Relaxed structures: PdTl2Cl6

Films of PdTl2Cl6 were cut with (110) or (111) faces. Each has the bulk's composition, and bare surfaces. Indices refer to the conventional cell of the ordered crystal (Fm-3m). The in-plane lattice was held at the bulk's, and all atoms relaxed.

PdTl2Cl6 (Fm-3m), relaxed in optB88-vdW (CP2K):
{"group": "Fm-3m", "cell": {"a": 9.795}, "sites": [["Cl", "24e", 0, 0, 0.2411], ["Pd", "4a", 0, 0, 0], ["Tl", "8c", 0.25, 0.25, 0.25]]}

The (110) surface of PdTl2Cl6 (Fm-3m), 13.7 Å film, relaxed in HSE06 (our DFT code):
36
Lattice="7.0655 0 0 0 9.9921 0 0 0 26.5129" pbc="T T F"
Cl 1.881 4.996 6.428
Cl 5.185 4.996 6.428
Cl 3.533 2.682 8.045
Pd 3.533 4.996 8.026
Cl 3.533 7.31 8.045
Tl 0 2.781 8.12
Tl 0 7.211 8.12
Cl 1.884 4.996 9.676
Cl 5.182 4.996 9.676
Cl 1.632 0 9.8
Cl 5.433 0 9.8
Pd 0 0 11.438
Cl 0 2.312 11.447
Cl 0 7.68 11.447
Tl 3.533 2.439 11.456
Tl 3.533 7.554 11.456
Cl 1.634 0 13.074
Cl 5.431 0 13.074
Cl 1.898 4.996 13.439
Cl 5.167 4.996 13.439
Tl 0 2.557 15.056
Cl 3.533 2.684 15.066
Pd 3.533 4.996 15.075
Cl 3.533 7.308 15.066
Tl 0 7.435 15.056
Cl 1.9 4.996 16.713
Cl 5.165 4.996 16.713
Cl 1.649 0 16.837
Cl 5.416 0 16.837
Tl 3.533 2.215 18.393
Tl 3.533 7.777 18.393
Pd 0 0 18.487
Cl 0 2.314 18.468
Cl 0 7.679 18.468
Cl 1.652 0 20.085
Cl 5.414 0 20.085

The (110) surface of PdTl2Cl6 (Fm-3m), 13.7 Å film, relaxed in PBEsol (our DFT code):
36
Lattice="6.8244 0 0 0 9.6512 0 0 0 26.5129" pbc="T T F"
Cl 1.756 4.826 6.575
Cl 5.069 4.826 6.575
Cl 3.412 2.515 8.19
Pd 3.412 4.826 8.166
Cl 3.412 7.136 8.19
Tl 0 2.666 8.28
Tl 0 6.985 8.28
Cl 1.775 4.826 9.819
Cl 5.05 4.826 9.819
Cl 1.63 0 9.877
Cl 5.195 0 9.877
Pd 0 0 11.514
Cl 0 2.309 11.526
Tl 3.412 2.357 11.515
Cl 0 7.342 11.526
Tl 3.412 7.294 11.515
Cl 1.631 0 13.149
Cl 5.194 0 13.149
Cl 1.781 4.826 13.364
Cl 5.043 4.826 13.364
Tl 0 2.468 14.998
Cl 3.412 2.517 14.987
Pd 3.412 4.826 14.999
Cl 3.412 7.135 14.987
Tl 0 7.183 14.998
Cl 1.783 4.826 16.635
Cl 5.042 4.826 16.635
Cl 1.637 0 16.694
Cl 5.187 0 16.694
Tl 3.412 2.16 18.232
Tl 3.412 7.491 18.232
Pd 0 0 18.347
Cl 0 2.311 18.323
Cl 0 7.34 18.323
Cl 1.656 0 19.938
Cl 5.168 0 19.938

The (110) surface of PdTl2Cl6 (Fm-3m), 13.7 Å film, relaxed in r2SCAN (our DFT code):
36
Lattice="6.9431 0 0 0 9.819 0 0 0 26.5129" pbc="T T F"
Cl 1.806 4.909 6.486
Cl 5.137 4.909 6.486
Cl 3.472 2.58 8.116
Pd 3.472 4.909 8.09
Cl 3.472 7.239 8.116
Tl 0 2.704 8.201
Tl 0 7.115 8.201
Cl 1.644 0 9.842
Cl 5.299 0 9.842
Cl 1.815 4.909 9.757
Cl 5.128 4.909 9.757
Pd 0 0 11.49
Cl 0 2.328 11.5
Tl 3.472 2.413 11.497
Tl 3.472 7.406 11.497
Cl 0 7.491 11.5
Cl 1.645 0 13.139
Cl 5.298 0 13.139
Cl 1.827 4.909 13.374
Cl 5.116 4.909 13.374
Tl 0 2.496 15.016
Cl 3.472 2.581 15.013
Pd 3.472 4.909 15.023
Cl 3.472 7.238 15.013
Tl 0 7.323 15.016
Cl 1.828 4.909 16.671
Cl 5.115 4.909 16.671
Cl 1.656 0 16.756
Cl 5.287 0 16.756
Tl 3.472 2.206 18.311
Tl 3.472 7.613 18.311
Pd 0 0 18.423
Cl 0 2.329 18.397
Cl 0 7.489 18.397
Cl 1.665 0 20.027
Cl 5.278 0 20.027

The (110) surface of PdTl2Cl6 (Fm-3m), 13.7 Å film, relaxed in optB88-vdW (CP2K):
36
Lattice="6.9265 0 0 0 9.7955 0 0 0 26.5129" pbc="T T F"
Cl 1.778 4.898 6.45
Cl 5.149 4.898 6.45
Cl 3.463 2.535 8.104
Pd 3.463 4.898 8.079
Cl 3.463 7.261 8.104
Tl 0 2.648 8.175
Tl 0 7.147 8.175
Cl 1.665 0 9.828
Cl 5.262 0 9.828
Cl 1.788 4.898 9.772
Cl 5.138 4.898 9.772
Pd 0 0 11.501
Cl 0 2.361 11.512
Tl 3.463 2.432 11.51
Cl 0 7.435 11.512
Tl 3.463 7.363 11.51
Cl 1.667 0 13.175
Cl 5.259 0 13.175
Cl 1.796 4.898 13.338
Cl 5.131 4.898 13.338
Tl 0 2.466 15.003
Cl 3.463 2.537 15.001
Pd 3.463 4.898 15.012
Tl 0 7.33 15.003
Cl 3.463 7.259 15.001
Cl 1.675 0 16.741
Cl 5.251 0 16.741
Cl 1.799 4.898 16.685
Cl 5.128 4.898 16.685
Tl 3.463 2.249 18.338
Tl 3.463 7.546 18.338
Pd 0 0 18.434
Cl 0 2.363 18.409
Cl 0 7.432 18.409
Cl 1.686 0 20.062
Cl 5.241 0 20.062

The (111) surface of PdTl2Cl6 (Fm-3m), 11.2 Å film, relaxed in HSE06 (our DFT code):
18
Lattice="7.0655 0 0 -3.5328 6.1189 0 0 0 21.3673" pbc="T T F"
Cl 3.533 0.145 6.464
Cl 1.892 2.987 6.464
Cl 5.174 2.987 6.464
Tl 0 0 6.672
Pd 3.533 2.04 7.779
Cl 1.893 1.093 9.123
Cl 5.172 1.093 9.123
Cl 3.533 3.933 9.123
Tl 0 4.079 9.121
Tl 3.533 2.04 12.246
Cl 0 2.186 12.244
Cl -1.639 5.026 12.244
Cl 1.639 5.026 12.244
Pd 0 4.079 13.588
Tl 0 0 14.695
Cl -1.641 3.132 14.904
Cl 1.641 3.132 14.904
Cl 0 5.974 14.904

The (111) surface of PdTl2Cl6 (Fm-3m), 11.2 Å film, relaxed in PBEsol (our DFT code):
18
Lattice="6.8244 0 0 -3.4122 5.9101 0 0 0 21.3673" pbc="T T F"
Cl 3.412 0.075 6.562
Cl 1.771 2.917 6.562
Cl 5.053 2.917 6.562
Tl 0 0 6.793
Pd 3.412 1.97 7.873
Cl 1.78 1.028 9.221
Cl 5.045 1.028 9.221
Tl 0 3.94 9.173
Cl 3.412 3.855 9.221
Cl 0 2.055 12.146
Cl -1.632 4.883 12.146
Cl 1.632 4.883 12.146
Tl 3.412 1.97 12.195
Pd 0 3.94 13.494
Tl 0 0 14.574
Cl -1.641 2.993 14.805
Cl 1.641 2.993 14.805
Cl 0 5.835 14.805

The (111) surface of PdTl2Cl6 (Fm-3m), 11.2 Å film, relaxed in r2SCAN (our DFT code):
18
Lattice="6.9431 0 0 -3.4715 6.0129 0 0 0 21.3673" pbc="T T F"
Cl 3.472 0.095 6.512
Cl 1.818 2.959 6.512
Cl 5.125 2.959 6.512
Tl 0 0 6.723
Pd 3.472 2.004 7.833
Cl 1.823 1.053 9.191
Cl 5.12 1.053 9.191
Cl 3.472 3.908 9.191
Tl 0 4.009 9.179
Tl 3.472 2.004 12.188
Cl 0 2.105 12.176
Cl -1.648 4.96 12.176
Cl 1.648 4.96 12.176
Pd 0 4.009 13.534
Tl 0 0 14.644
Cl -1.654 3.054 14.855
Cl 1.654 3.054 14.855
Cl 0 5.918 14.855

The (111) surface of PdTl2Cl6 (Fm-3m), 11.2 Å film, relaxed in optB88-vdW (CP2K):
18
Lattice="6.9265 0 0 -3.4632 5.9985 0 0 0 21.3673" pbc="T T F"
Cl 3.463 0.065 6.494
Cl 1.788 2.967 6.494
Cl 5.138 2.967 6.494
Tl 0 0 6.671
Pd 3.463 2 7.836
Cl 1.794 1.036 9.216
Cl 5.132 1.036 9.216
Cl 3.463 3.927 9.216
Tl 0 3.999 9.217
Tl 3.463 2 12.15
Cl 0 2.072 12.151
Cl -1.669 4.963 12.151
Cl 1.669 4.963 12.151
Pd 0 3.999 13.532
Tl 0 0 14.697
Cl -1.675 3.032 14.874
Cl 1.675 3.032 14.874
Cl 0 5.933 14.874
